Triclinic Nb8MoW from first principles

Nb8MoW was derived from Nb4Mo (I4/m; itself a constructed crystal) by replacing 50% of the Mo by W in an ordered pattern.

PBEsol: plane-wave DFT (our DFT code), gave the structure
HSE06: hybrid DFT (our DFT code), relaxed for itself
PET-OMat-S: machine-learned potential, relaxed for itself
r2SCAN: meta-GGA DFT (our DFT code), relaxed for itself

Computing times, on virtual CPUs of a shared AMD EPYC server
Method | k-points | One run
PBEsol (our DFT code) | 7×7×6 | 2.2 min on 1 CPU
rMS-RPBEl (VASP) | 7×7×6 | not given
r2SCAN (our DFT code) | 7×7×6 | 72 s on 2 CPUs
HSE06 (our DFT code) | 7×7×6 | 2.1 min on 8 CPUs
HSE12s (our DFT code) | 7×7×6 | 2.2 min on 8 CPUs
PET-OMat-S | n/a | under 1 s on 1 CPU
One run is the wall time to compute the 10-atom cell from scratch, at fixed geometry with those k-points, plus any analysis of its bands, orbitals and charges, which differs between methods.

HSE06 tends to make a metal's bands too wide and its moments too large, so a GGA is often nearer to measurement. The density of states is a broadened average over interpolated bands, and can be 20% or more from the value at the Fermi level itself.

Formation energy (eV/atom): PBEsol gives −0.041, HSE06 gives −0.037, PET-OMat-S gives −0.021, r2SCAN gives −0.038
Volume per atom (Å³): PBEsol gives 17.04, HSE06 gives 17.32, PET-OMat-S gives 17.77, r2SCAN gives 17.49
Bulk modulus (GPa): PBEsol gives 202, PET-OMat-S gives 186, r2SCAN gives 193
Density of states within 0.4 eV of E_F (states/eV per atom): PBEsol gives 1.13, HSE06 gives 0.94, r2SCAN gives 1.10
Shear modulus (GPa): PBEsol gives 44, PET-OMat-S gives 22, r2SCAN gives 36
Debye temperature from elasticity (K): PBEsol gives 276, PET-OMat-S gives 195, r2SCAN gives 251

It has no band gap in PBEsol, and the states at the Fermi level are mainly Nb d. It has none in HSE06 or HSE12s either.

At 0 K, PBEsol finds no imaginary vibration at the zone centre.

{"space_group": "P-1 (No. 2)", "abc_angstrom": [5.385, 5.39, 6.45], "angles": [72.55, 72.56, 84.79], "sites": [["Nb", "2i", 0.1972, 0.3939, 0.1028], ["Nb", "2i", 0.1975, 0.3919, 0.6021], ["Nb", "2i", 0.6081, 0.1978, 0.299], ["Nb", "2i", 0.3938, 0.8031, 0.2012], ["W", "1a", 0, 0, 0], ["Mo", "1b", 0, 0, 0.5]]}